Relaxed structures from a DFT study of these cases:
- (cyclopentadienyl)trimethoxohafnium adsorbed on a full inhibitor layer of acetic acid (bound by AcOH → C2H3O2* + ½ H2; 7.4 per nm²) on bare W(110)
- the reaction HfCp(OMe)3 → C8H13HfO3* + H* (by C-H scission; HfCp(OMe)3 = (cyclopentadienyl)trimethoxohafnium) at a full inhibitor layer of acetic acid (bound by AcOH → C2H3O2* + ½ H2; 7.4 per nm²) on bare W(110)
- the reaction [C2H3O2]* + HfCp(OMe)3 → OMe* + [C2H3O2]Hf(C5H5)(OMe)2* (HfCp(OMe)3 = (cyclopentadienyl)trimethoxohafnium) at a full inhibitor layer of acetic acid (bound by AcOH → C2H3O2* + ½ H2; 7.4 per nm²) on bare W(110)
- the reaction HfCp(OMe)3 → Hf(C5H5)(OMe)2* + OMe* (HfCp(OMe)3 = (cyclopentadienyl)trimethoxohafnium) at a full inhibitor layer of acetic acid (bound by AcOH → C2H3O2* + ½ H2; 7.4 per nm²) on bare W(110)
- (cyclopentadienyl)trimethoxohafnium adsorbed on a full inhibitor layer of acetic acid (bound by AcOH → C2H3O2* + ½ H2; 7.4 per nm²), less one molecule per cell, on bare W(110)
- the reaction HfCp(OMe)3 → C8H13HfO3* + H* (by C-H scission; HfCp(OMe)3 = (cyclopentadienyl)trimethoxohafnium) at a full inhibitor layer of acetic acid (bound by AcOH → C2H3O2* + ½ H2; 7.4 per nm²), less one molecule per cell, on bare W(110)
- the reaction HfCp(OMe)3 → Hf(C5H5)(OMe)2* + OMe* (HfCp(OMe)3 = (cyclopentadienyl)trimethoxohafnium) at a full inhibitor layer of acetic acid (bound by AcOH → C2H3O2* + ½ H2; 7.4 per nm²), less one molecule per cell, on bare W(110)
- the reaction [C2H3O2]* + HfCp(OMe)3 → OMe* + [C2H3O2]Hf(C5H5)(OMe)2* (HfCp(OMe)3 = (cyclopentadienyl)trimethoxohafnium) at a full inhibitor layer of acetic acid (bound by AcOH → C2H3O2* + ½ H2; 7.4 per nm²), less one molecule per cell, on bare W(110)

They can include metastable forms and reference structures, such as a clean host or a free molecule. Learned potentials proposed many of the starting structures, and made any amorphous part.

A slab (C30H47HfO25W84), relaxed in r2SCAN+rVV10 with the first 42 atoms held:
187
Lattice="12.9382 0 0 -5.9863 11.47 0 0 0 30" pbc="T T F"
W 3.862 0.273 6
W 11.586 0.819 6
W 6.373 1.365 6
W 1.159 1.912 6
W 8.883 2.458 6
W 3.669 3.004 6
W -1.545 3.55 6
W 6.179 4.096 6
W 0.965 4.643 6
W 8.69 5.189 6
W 3.476 5.735 6
W -1.738 6.281 6
W 5.986 6.827 6
W 0.772 7.374 6
W 8.497 7.92 6
W 3.283 8.466 6
W -1.931 9.012 6
W 5.793 9.558 6
W 0.579 10.104 6
W -4.635 10.651 6
W 3.09 11.197 6
W 0 0 8.235
W 7.724 0.546 8.235
W 2.51 1.092 8.235
W 10.235 1.639 8.235
W 5.021 2.185 8.235
W -0.193 2.731 8.235
W 7.531 3.277 8.235
W 2.317 3.823 8.235
W 10.042 4.37 8.235
W 4.828 4.916 8.235
W -0.386 5.462 8.235
W 7.338 6.008 8.235
W 2.124 6.554 8.235
W -3.09 7.101 8.235
W 4.635 7.647 8.235
W -0.579 8.193 8.235
W 7.145 8.739 8.235
W 1.931 9.285 8.235
W -3.283 9.832 8.235
W 4.441 10.378 8.235
W -0.772 10.924 8.235
W -1.928 9.012 10.448
W 3.856 0.275 10.465
W 11.586 0.814 10.457
W 6.37 1.365 10.48
W 1.158 1.918 10.459
W 8.881 2.455 10.459
W 3.672 3.014 10.469
W -1.554 3.552 10.45
W 6.171 4.092 10.478
W 0.973 4.64 10.464
W 8.68 5.191 10.457
W 3.483 5.731 10.471
W -1.728 6.285 10.454
W 5.977 6.823 10.474
W 0.777 7.37 10.477
W 8.5 7.92 10.454
W 3.282 8.463 10.468
W 5.796 9.563 10.472
W 0.578 10.106 10.462
W -4.628 10.652 10.459
W 3.089 11.195 10.454
W -0.214 2.735 12.632
W 10.037 4.368 12.64
W -3.093 7.12 12.648
W 12.923 0.024 12.658
W 7.728 0.522 12.68
W 2.528 1.081 12.667
W 10.194 1.66 12.664
W 5.022 2.179 12.688
W 7.512 3.269 12.67
W 2.295 3.832 12.691
W -0.399 5.474 12.655
W 7.36 5.981 12.658
W 2.142 6.542 12.682
W 4.666 7.654 12.673
W -0.58 8.185 12.68
W 7.153 8.763 12.652
W 1.971 9.258 12.661
W -3.291 9.827 12.676
W 4.441 10.406 12.676
W -0.754 10.889 12.655
W 4.814 4.929 12.785
O 12.711 0.019 14.729
O 2.522 0.823 14.743
O 10.143 1.947 14.742
O -0.119 2.847 14.704
O 7.327 3.114 14.733
O 1.953 3.646 14.739
O 9.973 4.165 14.713
O -0.434 5.682 14.726
O 7.653 6.075 14.705
O -3.261 6.989 14.701
O 6.964 8.693 14.72
O 2.055 9.013 14.732
O -3.274 10.07 14.737
O -0.544 10.893 14.72
O 7.509 0.254 14.757
O 5.279 2.241 14.764
O 4.843 4.997 14.76
O 2.249 6.797 14.773
O -0.621 7.903 14.757
O 4.904 7.859 14.762
O 4.647 10.682 14.751
C 9.993 3.059 15.327
C 0.911 3.238 15.325
C 8.657 6.541 15.309
C -0.592 6.78 15.338
C 2.263 7.927 15.346
C 5.925 8.323 15.349
C -3.344 11.18 15.337
C 0.529 11.182 15.33
C 5.64 11.22 15.326
C 6.327 2.645 15.356
C 4.87 5.065 16.059
H 3.591 3.393 16.403
H 2.829 4.957 16.537
O 5.754 5.619 16.702
C 11.525 0.144 16.765
H 11.662 1.222 16.809
C 6.419 2.554 16.843
C 9.811 3.1 16.813
C 0.865 3.196 16.822
C 3.734 4.404 16.777
C 8.672 6.599 16.8
C -0.736 6.71 16.825
C 2.546 7.994 16.814
C 5.912 8.493 16.834
C 0.602 10.82 16.777
C -3.273 11.194 16.83
H 0.375 9.757 16.857
H 8.97 3.752 17.042
H 3.471 0.445 17.143
H 7.252 1.902 17.109
H -1.484 5.957 17.067
H 3.252 7.215 17.095
H 8.967 7.604 17.108
H 2.947 8.976 17.053
H 5.074 9.126 17.116
H 1.753 0.054 17.234
H 9.624 2.112 17.223
H 1.656 2.546 17.197
H -0.1 2.824 17.152
H 1.03 4.189 17.239
H 9.428 5.908 17.172
H 7.701 6.327 17.195
H -1.028 7.674 17.237
H 6.846 8.944 17.161
H -3.03 10.205 17.212
H 1.587 11.029 17.186
H 4.562 11.357 17.169
H 5.502 2.166 17.277
H 6.628 3.539 17.256
H 10.702 3.527 17.281
H 0.204 6.38 17.27
H 5.775 7.522 17.305
H 1.628 7.861 17.39
H 6.33 11.152 17.353
H -0.151 11.36 17.354
H 3.928 4.416 17.85
H 3.374 2.106 19.031
H 6.942 5.051 19.008
H 3.56 10.506 19.116
H 8.672 4.9 19.377
H 2.033 9.682 19.473
O 8.016 0.252 19.739
H 3.263 0.482 19.736
C 7.664 4.645 19.724
O 5.131 1.337 19.762
C 3.745 1.461 19.837
O 7.525 3.261 19.829
C 2.693 10.499 19.787
Hf 6.884 1.599 20.543
H 7.504 5.134 20.695
H 3.43 1.902 20.792
H 3.055 10.278 20.8
C 6.949 0.328 22.717
H 4.744 0.608 22.667
C 5.731 1.041 22.72
H 1.071 10.725 22.673
H 9.063 1.042 22.751
C 8.008 1.272 22.76
C 6.03 2.425 22.756
C 7.439 2.564 22.792
H 5.312 3.232 22.751
H 7.983 3.496 22.804

A slab (C30H47HfO25W84), relaxed in r2SCAN+rVV10 with the first 42 atoms held:
187
Lattice="12.9382 0 0 -5.9863 11.47 0 0 0 30" pbc="T T F"
W 3.862 0.273 6
W 11.586 0.819 6
W 6.373 1.365 6
W 1.159 1.912 6
W 8.883 2.458 6
W 3.669 3.004 6
W -1.545 3.55 6
W 6.179 4.096 6
W 0.965 4.643 6
W 8.69 5.189 6
W 3.476 5.735 6
W -1.738 6.281 6
W 5.986 6.827 6
W 0.772 7.374 6
W 8.497 7.92 6
W 3.283 8.466 6
W -1.931 9.012 6
W 5.793 9.558 6
W 0.579 10.104 6
W -4.635 10.651 6
W 3.09 11.197 6
W 0 0 8.235
W 7.724 0.546 8.235
W 2.51 1.092 8.235
W 10.235 1.639 8.235
W 5.021 2.185 8.235
W -0.193 2.731 8.235
W 7.531 3.277 8.235
W 2.317 3.823 8.235
W 10.042 4.37 8.235
W 4.828 4.916 8.235
W -0.386 5.462 8.235
W 7.338 6.008 8.235
W 2.124 6.554 8.235
W -3.09 7.101 8.235
W 4.635 7.647 8.235
W -0.579 8.193 8.235
W 7.145 8.739 8.235
W 1.931 9.285 8.235
W -3.283 9.832 8.235
W 4.441 10.378 8.235
W -0.772 10.924 8.235
W -1.928 9.012 10.449
W 3.856 0.275 10.464
W 11.586 0.814 10.457
W 6.37 1.364 10.48
W 1.158 1.918 10.458
W 8.881 2.455 10.458
W 3.673 3.013 10.469
W -1.554 3.553 10.45
W 6.171 4.092 10.478
W 0.973 4.641 10.464
W 8.68 5.191 10.457
W 3.483 5.731 10.472
W -1.729 6.285 10.455
W 5.977 6.823 10.473
W 0.777 7.371 10.476
W 8.5 7.92 10.454
W 3.282 8.463 10.468
W 5.796 9.563 10.472
W 0.578 10.106 10.461
W -4.628 10.652 10.459
W 3.089 11.194 10.455
W -0.214 2.736 12.633
W 10.037 4.369 12.64
W -0.014 0.025 12.656
W 7.727 0.52 12.679
W 2.527 1.085 12.667
W 10.194 1.66 12.664
W 5.024 2.177 12.689
W 7.514 3.268 12.668
W 2.293 3.834 12.691
W -0.401 5.475 12.655
W 7.36 5.98 12.659
W 2.141 6.543 12.681
W -3.096 7.121 12.65
W 4.666 7.652 12.673
W -0.58 8.186 12.679
W 7.153 8.762 12.653
W 1.972 9.257 12.663
W -3.292 9.829 12.678
W 4.442 10.404 12.675
W -0.755 10.887 12.657
W 4.813 4.926 12.784
O 12.716 0.02 14.726
O 2.518 0.832 14.74
O 10.144 1.947 14.742
O -0.118 2.849 14.704
O 7.334 3.112 14.731
O 1.948 3.663 14.739
O 9.975 4.165 14.714
O -0.439 5.685 14.728
O 7.65 6.069 14.706
O -3.268 6.991 14.706
O 6.962 8.691 14.722
O 2.058 9.009 14.735
O -3.28 10.079 14.739
O -0.544 10.889 14.721
O 7.509 0.251 14.756
O 5.289 2.233 14.765
O 4.831 4.987 14.76
O 2.246 6.792 14.771
O -0.623 7.906 14.755
O 4.9 7.858 14.76
O 4.652 10.683 14.751
C 9.998 3.059 15.327
C 0.907 3.253 15.325
C 8.651 6.539 15.312
C -0.599 6.784 15.338
C 2.262 7.921 15.346
C 5.921 8.322 15.349
C -3.352 11.19 15.337
C 0.529 11.179 15.33
C 5.646 11.22 15.324
C 6.337 2.638 15.356
C 4.867 5.038 16.058
H 3.607 3.334 16.352
H 2.856 4.888 16.628
O 5.726 5.632 16.7
C 11.535 0.144 16.763
H 11.675 1.221 16.808
C 6.437 2.548 16.843
C 9.823 3.101 16.813
C 0.852 3.231 16.822
C 3.771 4.319 16.783
C 8.661 6.593 16.803
C -0.76 6.72 16.824
C 2.545 7.98 16.815
C 5.902 8.497 16.834
C 0.606 10.818 16.778
C -3.287 11.212 16.83
H 0.384 9.754 16.86
H 8.975 3.742 17.045
H 3.513 0.402 17.139
H 7.275 1.903 17.106
H -1.507 5.965 17.061
H 3.25 7.198 17.09
H -3.959 7.588 17.117
H 2.948 8.959 17.062
H 5.072 9.142 17.108
H 1.77 0.155 17.228
H 9.65 2.111 17.225
H 1.672 2.631 17.217
H -0.096 2.82 17.152
H 0.962 4.24 17.219
H 9.394 5.881 17.179
H 7.68 6.344 17.191
H -1.061 7.686 17.226
H 6.84 8.937 17.165
H -3.122 10.211 17.223
H 1.591 11.031 17.183
H 4.573 11.358 17.169
H 5.524 2.156 17.284
H 6.641 3.535 17.252
H 10.712 3.539 17.276
H 0.176 6.399 17.283
H 5.748 7.531 17.307
H 6.341 11.149 17.349
H 1.627 7.843 17.389
H -0.147 11.356 17.356
H 4.014 4.265 17.844
H 6.776 5.077 18.982
H 3.567 10.796 19.246
H 3.07 2.004 19.256
H 8.491 4.857 19.387
H 2.112 9.788 19.355
H 3.15 0.277 19.645
C 7.467 4.668 19.727
O 7.839 0.304 19.808
O 4.927 1.299 19.776
C 2.643 10.629 19.813
C 3.54 1.264 19.914
O 7.258 3.298 19.888
Hf 6.66 1.619 20.59
H 7.318 5.203 20.674
H 2.925 10.341 20.834
H 3.231 1.483 20.945
H 4.744 0.143 22.646
C 5.597 0.799 22.729
H 4.665 2.826 22.728
H 1.326 10.855 22.742
C 6.949 0.401 22.777
C 7.749 1.569 22.842
C 5.555 2.216 22.767
C 6.885 2.689 22.848
H 8.828 1.599 22.872
H 7.189 3.724 22.869

A slab (C30H47HfO25W84), relaxed in r2SCAN+rVV10 with the first 42 atoms held:
187
Lattice="12.9382 0 0 -5.9863 11.47 0 0 0 30" pbc="T T F"
W 3.862 0.273 6
W 11.586 0.819 6
W 6.373 1.365 6
W 1.159 1.912 6
W 8.883 2.458 6
W 3.669 3.004 6
W -1.545 3.55 6
W 6.179 4.096 6
W 0.965 4.643 6
W 8.69 5.189 6
W 3.476 5.735 6
W -1.738 6.281 6
W 5.986 6.827 6
W 0.772 7.374 6
W 8.497 7.92 6
W 3.283 8.466 6
W -1.931 9.012 6
W 5.793 9.558 6
W 0.579 10.104 6
W -4.635 10.651 6
W 3.09 11.197 6
W 0 0 8.235
W 7.724 0.546 8.235
W 2.51 1.092 8.235
W 10.235 1.639 8.235
W 5.021 2.185 8.235
W -0.193 2.731 8.235
W 7.531 3.277 8.235
W 2.317 3.823 8.235
W 10.042 4.37 8.235
W 4.828 4.916 8.235
W -0.386 5.462 8.235
W 7.338 6.008 8.235
W 2.124 6.554 8.235
W -3.09 7.101 8.235
W 4.635 7.647 8.235
W -0.579 8.193 8.235
W 7.145 8.739 8.235
W 1.931 9.285 8.235
W -3.283 9.832 8.235
W 4.441 10.378 8.235
W -0.772 10.924 8.235
W 11.589 0.817 10.449
W 8.895 2.479 10.434
W -1.549 3.551 10.445
W 3.869 0.26 10.491
W 6.369 1.362 10.476
W 1.167 1.915 10.452
W 3.681 3.006 10.468
W 6.174 4.097 10.477
W 0.979 4.637 10.458
W 8.679 5.195 10.46
W 3.482 5.734 10.473
W -1.735 6.285 10.451
W 5.971 6.824 10.475
W 0.775 7.374 10.488
W 8.494 7.918 10.462
W 3.27 8.464 10.476
W -1.929 9.011 10.471
W 5.785 9.561 10.471
W 0.562 10.09 10.475
W -4.623 10.647 10.463
W 3.08 11.197 10.456
W 7.756 0.557 12.546
W -0.01 0.025 12.627
W 10.204 1.656 12.647
W -0.196 2.722 12.631
W 10.044 4.365 12.639
W -0.397 5.441 12.626
W 2.537 1.095 12.663
W 5.04 2.175 12.694
W 7.533 3.253 12.657
W 2.304 3.823 12.681
W 7.355 5.98 12.667
W 2.132 6.559 12.688
W -3.109 7.113 12.666
W 4.641 7.658 12.681
W -0.596 8.149 12.701
W 7.121 8.747 12.656
W 1.964 9.259 12.72
W -3.326 9.836 12.691
W 4.449 10.411 12.673
W 4.814 4.929 12.776
W -0.788 10.879 12.757
H 1.016 10.722 13.604
O 12.76 0.037 14.709
O 2.439 0.885 14.727
O 10.157 1.916 14.749
O -0.09 2.812 14.703
O 7.373 3.039 14.732
O 1.96 3.667 14.723
O 10.001 4.141 14.718
O -0.423 5.536 14.677
O 7.638 6.041 14.715
O -3.29 6.981 14.732
O 6.923 8.672 14.73
O 5.287 2.258 14.793
O 4.843 5.003 14.752
O 2.199 6.78 14.795
O -0.618 7.743 14.787
O 4.858 7.848 14.774
O 2.02 9.001 14.832
O -3.547 10.128 14.756
O 4.731 10.653 14.753
O -0.885 10.815 14.879
C 10.032 3.037 15.328
C 0.928 3.247 15.317
C 8.633 6.508 15.332
C -0.605 6.602 15.332
C -3.649 11.248 15.335
C 5.715 11.214 15.325
C 6.334 2.667 15.365
C 2.172 7.882 15.414
C 5.883 8.306 15.359
H 7.389 0.099 15.603
H 3.182 10.977 15.72
C 4.843 5.1 16.049
H -2.162 8.919 16.125
C -0.894 10.654 16.113
C 2.258 11.265 16.217
H 3.604 3.406 16.405
H 2.798 4.948 16.474
O 5.71 5.675 16.695
C 11.611 0.131 16.77
H 11.799 1.201 16.824
C 9.89 3.074 16.817
C 0.881 3.263 16.816
C 3.71 4.43 16.757
C -0.801 6.413 16.808
C 8.643 6.53 16.826
C 5.862 8.49 16.843
C -1.493 9.463 16.78
C -3.9 11.317 16.809
O 5.658 0.03 16.894
C 6.429 2.73 16.86
C 2.331 7.906 16.902
H 1.283 0.558 16.981
H -1.02 5.365 16.989
H 9.067 3.739 17.071
H 3.239 8.456 17.144
H -0.648 8.836 17.053
H 5.079 9.199 17.103
H 7.242 2.072 17.168
H 9.71 2.081 17.218
H 1.717 2.699 17.227
H -0.055 2.836 17.166
H 6.699 3.741 17.163
H 0.967 4.284 17.184
H 9.446 5.888 17.186
H 7.686 6.2 17.215
H -1.614 7.026 17.18
H 8.867 7.546 17.161
H 6.82 8.872 17.185
H -4.17 10.341 17.206
H 4.65 11.379 17.196
H 2.972 0.219 17.33
H 5.492 2.441 17.328
H 10.797 3.481 17.271
H 2.416 6.902 17.31
H 5.64 7.542 17.326
H 0.105 6.681 17.355
H 1.508 8.446 17.373
H 6.392 11.097 17.352
O 2.186 11.288 17.452
H -1.966 9.768 17.712
H 3.872 4.477 17.833
Hf 6.376 0.139 18.861
H 8.48 2.541 19.017
O 4.509 0.566 19.237
H 3.127 2.082 19.163
O 0.364 9.724 19.237
H -0.221 7.785 19.532
C 8.005 1.882 19.726
H 9.416 0.16 19.839
C 3.539 1.341 19.86
C -0.221 8.752 20.048
C 8.512 0.64 20.182
H 2.711 0.712 20.207
H 6.148 2.99 20.252
H -1.258 9.012 20.291
C 6.784 2.128 20.391
H 3.939 1.885 20.727
H 0.336 8.635 20.986
C 7.609 0.129 21.137
C 6.541 1.038 21.263
H 1.711 10.651 21.645
H 5.673 0.91 21.891

A slab (C30H47HfO25W84), relaxed in r2SCAN+rVV10 with the first 42 atoms held:
187
Lattice="12.9382 0 0 -5.9863 11.47 0 0 0 30" pbc="T T F"
W 3.862 0.273 6
W 11.586 0.819 6
W 6.373 1.365 6
W 1.159 1.912 6
W 8.883 2.458 6
W 3.669 3.004 6
W -1.545 3.55 6
W 6.179 4.096 6
W 0.965 4.643 6
W 8.69 5.189 6
W 3.476 5.735 6
W -1.738 6.281 6
W 5.986 6.827 6
W 0.772 7.374 6
W 8.497 7.92 6
W 3.283 8.466 6
W -1.931 9.012 6
W 5.793 9.558 6
W 0.579 10.104 6
W -4.635 10.651 6
W 3.09 11.197 6
W 0 0 8.235
W 7.724 0.546 8.235
W 2.51 1.092 8.235
W 10.235 1.639 8.235
W 5.021 2.185 8.235
W -0.193 2.731 8.235
W 7.531 3.277 8.235
W 2.317 3.823 8.235
W 10.042 4.37 8.235
W 4.828 4.916 8.235
W -0.386 5.462 8.235
W 7.338 6.008 8.235
W 2.124 6.554 8.235
W -3.09 7.101 8.235
W 4.635 7.647 8.235
W -0.579 8.193 8.235
W 7.145 8.739 8.235
W 1.931 9.285 8.235
W -3.283 9.832 8.235
W 4.441 10.378 8.235
W -0.772 10.924 8.235
W 11.589 0.817 10.449
W 8.895 2.479 10.434
W -1.55 3.551 10.445
W 3.869 0.26 10.49
W 6.369 1.362 10.476
W 1.167 1.915 10.451
W 3.681 3.006 10.468
W 6.174 4.097 10.477
W 0.979 4.637 10.458
W 8.678 5.195 10.46
W 3.482 5.733 10.473
W -1.735 6.285 10.451
W 5.971 6.823 10.475
W 0.775 7.374 10.488
W 8.494 7.918 10.462
W 3.27 8.464 10.476
W -1.929 9.01 10.471
W 5.785 9.561 10.472
W 0.562 10.09 10.476
W -4.623 10.647 10.462
W 3.08 11.197 10.456
W 7.756 0.556 12.547
W -0.011 0.024 12.625
W 10.204 1.657 12.646
W -0.195 2.722 12.631
W 10.044 4.365 12.638
W -0.397 5.441 12.626
W 2.537 1.095 12.662
W 5.04 2.173 12.694
W 7.532 3.252 12.658
W 2.304 3.822 12.68
W 7.355 5.978 12.667
W 2.134 6.557 12.685
W -3.109 7.114 12.667
W 4.642 7.657 12.68
W -0.595 8.148 12.701
W 7.121 8.747 12.657
W 1.965 9.26 12.719
W -3.327 9.836 12.691
W 4.448 10.411 12.673
W 4.814 4.928 12.778
W -0.788 10.878 12.757
H 1.017 10.723 13.607
O 12.759 0.035 14.707
O 2.438 0.888 14.725
O 10.159 1.918 14.747
O -0.088 2.811 14.704
O 7.373 3.032 14.733
O 1.961 3.668 14.723
O 10.001 4.143 14.716
O -0.422 5.536 14.678
O 7.638 6.04 14.715
O -3.291 6.983 14.733
O 6.923 8.672 14.731
O 5.287 2.25 14.792
O 4.848 5.001 14.754
O 2.202 6.776 14.791
O -0.612 7.743 14.788
O 4.859 7.846 14.774
O 2.027 8.999 14.831
O -3.549 10.131 14.755
O 4.728 10.654 14.755
O -0.884 10.81 14.886
C 10.036 3.039 15.326
C 0.929 3.248 15.318
C 8.633 6.506 15.332
C -0.602 6.602 15.333
C 5.715 11.213 15.325
C -3.652 11.251 15.333
C 6.334 2.657 15.365
C 2.175 7.878 15.41
C 5.883 8.305 15.358
H 7.384 0.082 15.63
H 3.184 10.982 15.749
C 4.846 5.093 16.051
H -2.173 8.897 16.114
C -0.905 10.633 16.117
C 2.256 11.26 16.247
H 3.605 3.397 16.396
H 2.803 4.941 16.482
O 5.711 5.666 16.701
C 11.617 0.127 16.77
H 11.813 1.196 16.826
C 9.897 3.074 16.815
C 0.883 3.265 16.816
C 3.714 4.418 16.756
C -0.802 6.416 16.809
C 8.642 6.524 16.826
C 5.861 8.485 16.844
C -1.516 9.446 16.777
C -3.904 11.324 16.806
C 6.425 2.714 16.86
C 2.326 7.899 16.898
O -0.335 11.466 16.913
H 1.284 0.571 16.974
H -0.981 5.362 16.997
H 9.051 3.708 17.072
H 3.26 8.402 17.143
H -0.677 8.823 17.074
H 5.082 9.199 17.104
H 7.236 2.056 17.171
H 9.755 2.074 17.213
H 1.719 2.704 17.23
H -0.053 2.841 17.167
H 6.689 3.726 17.168
H 0.97 4.288 17.182
H 9.433 5.865 17.184
H 7.68 6.207 17.212
H -1.645 6.998 17.165
H 8.884 7.534 17.167
H 6.822 8.861 17.187
H -4.182 10.35 17.205
H 4.657 11.38 17.201
H 2.97 0.219 17.328
H 5.486 2.42 17.322
H 10.79 3.513 17.266
H 2.356 6.893 17.31
H 5.634 7.537 17.324
H 6.398 11.088 17.348
H 0.083 6.728 17.366
H 1.524 8.483 17.353
O 2.18 11.281 17.48
H -2.005 9.756 17.699
H 3.879 4.455 17.833
Hf 6.323 0.106 18.884
H 8.607 2.286 18.972
O 4.441 0.529 19.222
O 0.389 9.691 19.257
H 2.579 1.366 19.393
H 0.592 7.678 19.558
C 8.04 1.742 19.71
C 3.483 1.183 19.987
H 6.264 3.05 20.025
H 3.294 11.395 20.048
C 0.806 8.629 20.058
C 8.408 0.51 20.299
H 3.843 2.156 20.35
C 6.81 2.152 20.276
H 1.884 8.676 20.254
H 3.192 0.584 20.859
H 0.276 8.63 21.017
C 7.414 0.168 21.24
C 6.429 1.174 21.225
H 5.524 1.18 21.812
H 1.404 10.741 21.839

A slab (C28H44HfO23W84), relaxed in r2SCAN+rVV10 with the first 42 atoms held:
180
Lattice="12.9382 0 0 -5.9863 11.47 0 0 0 30" pbc="T T F"
W 3.862 0.273 6
W 11.586 0.819 6
W 6.373 1.365 6
W 1.159 1.912 6
W 8.883 2.458 6
W 3.669 3.004 6
W -1.545 3.55 6
W 6.179 4.096 6
W 0.965 4.643 6
W 8.69 5.189 6
W 3.476 5.735 6
W -1.738 6.281 6
W 5.986 6.827 6
W 0.772 7.374 6
W 8.497 7.92 6
W 3.283 8.466 6
W -1.931 9.012 6
W 5.793 9.558 6
W 0.579 10.104 6
W -4.635 10.651 6
W 3.09 11.197 6
W 0 0 8.235
W 7.724 0.546 8.235
W 2.51 1.092 8.235
W 10.235 1.639 8.235
W 5.021 2.185 8.235
W -0.193 2.731 8.235
W 7.531 3.277 8.235
W 2.317 3.823 8.235
W 10.042 4.37 8.235
W 4.828 4.916 8.235
W -0.386 5.462 8.235
W 7.338 6.008 8.235
W 2.124 6.554 8.235
W -3.09 7.101 8.235
W 4.635 7.647 8.235
W -0.579 8.193 8.235
W 7.145 8.739 8.235
W 1.931 9.285 8.235
W -3.283 9.832 8.235
W 4.441 10.378 8.235
W -0.772 10.924 8.235
W 5.972 6.814 10.449
W 3.859 0.272 10.469
W 11.595 0.813 10.47
W 6.374 1.363 10.481
W 1.155 1.918 10.47
W 8.887 2.455 10.462
W 3.671 3.005 10.455
W -1.551 3.55 10.464
W 6.179 4.088 10.466
W 0.965 4.641 10.467
W 8.684 5.192 10.464
W 3.477 5.735 10.467
W -1.739 6.288 10.47
W 0.77 7.371 10.479
W 8.496 7.923 10.466
W 3.278 8.465 10.461
W -1.932 9.015 10.46
W 5.801 9.561 10.465
W 0.576 10.108 10.464
W -4.618 10.668 10.458
W 3.093 11.191 10.453
W 7.161 8.751 12.551
W 12.92 0.002 12.694
W 7.74 0.532 12.678
W 2.522 1.088 12.667
W 10.218 1.643 12.661
W 5.013 2.199 12.681
W -0.178 2.731 12.672
W 7.511 3.282 12.671
W 2.317 3.842 12.683
W 10.042 4.351 12.66
W 4.809 4.93 12.677
W -0.412 5.472 12.67
W 7.349 6.007 12.654
W 2.116 6.553 12.672
W -3.113 7.118 12.685
W 4.684 7.65 12.663
W -0.594 8.192 12.684
W 1.956 9.266 12.658
W -3.292 9.833 12.705
W 4.447 10.359 12.677
W -0.748 10.903 12.663
O 2.537 0.879 14.742
O 10.276 1.877 14.738
O 2.108 3.722 14.746
O 10.044 4.092 14.747
O 4.876 5.208 14.744
O -0.449 5.691 14.747
O 7.559 6.102 14.742
O 1.984 9.044 14.729
O 4.58 10.517 14.732
O -0.519 10.964 14.731
O 7.532 0.334 14.764
O 5.23 2.366 14.76
O 0.046 2.868 14.754
O 7.3 3.2 14.752
O 2.162 6.822 14.772
O -3.287 6.855 14.773
O 4.818 7.439 14.766
O -0.657 7.912 14.763
O -3.194 10.136 14.778
O 6.637 11.374 14.794
C 10.208 2.988 15.34
C 1.088 3.281 15.347
C 8.641 6.358 15.349
C -0.615 6.791 15.349
C 2.147 7.953 15.344
C 0.542 11.292 15.339
C 6.249 2.825 15.351
C 4.9 6.318 15.351
C 5.56 11.013 15.358
C -3.236 11.26 15.356
H 7.064 8.495 15.815
H -4.241 8.635 16.516
H 7.641 10.038 16.452
C 7.661 8.964 16.609
C 6.239 2.92 16.846
C 10.34 2.974 16.831
C 1.107 3.245 16.843
C 8.691 6.039 16.809
C 5.067 6.283 16.837
C -0.745 6.756 16.84
C 2.377 8.04 16.822
C 0.58 11.036 16.814
C 5.403 11.133 16.841
C -3.014 11.346 16.834
H 8.498 4.972 16.924
H 10.432 0.139 17.048
H 3.667 0.694 17.029
H 3.278 8.636 16.981
H 0.147 10.054 16.998
H 11.195 2.36 17.105
H 6.495 3.936 17.141
H -1.278 5.854 17.134
H 6.043 5.854 17.052
H 0.764 2.27 17.19
H 5.262 2.659 17.245
H 2.113 3.441 17.211
H 0.42 4.003 17.229
H 10.467 3.979 17.221
H -3.281 6.292 17.233
H -1.267 7.644 17.195
H -2.624 10.41 17.228
H 1.601 11.087 17.186
H 2.036 0.112 17.346
H 12.208 0.229 17.283
H 5.946 0.292 17.34
H 7.003 2.26 17.259
H 9.446 2.525 17.273
H 4.312 5.63 17.279
H 7.919 6.591 17.344
H 0.244 6.712 17.298
H 2.499 7.053 17.258
H 5.035 7.279 17.269
H 1.552 8.562 17.303
H 5.395 10.135 17.285
O 7.121 8.623 17.874
H -0.459 1.257 19.426
H -2.16 7.027 19.602
O -3.384 8.678 19.698
Hf 7.684 9.126 19.664
O -5.278 11.051 19.66
H 1.249 1.552 19.808
H 6.299 6.294 19.81
H 4.619 8.376 19.771
H -1.338 8.592 19.755
C 0.397 0.892 20.007
C -2.216 8.017 20.07
C 5.453 8.252 20.446
C 6.341 7.15 20.467
H 0.144 0.971 21.071
H -2.166 7.887 21.158
C 5.877 9.175 21.429
C 7.315 7.393 21.463
H 5.416 10.127 21.647
H 8.143 6.747 21.713
C 7.03 8.646 22.058
H 7.603 9.124 22.839
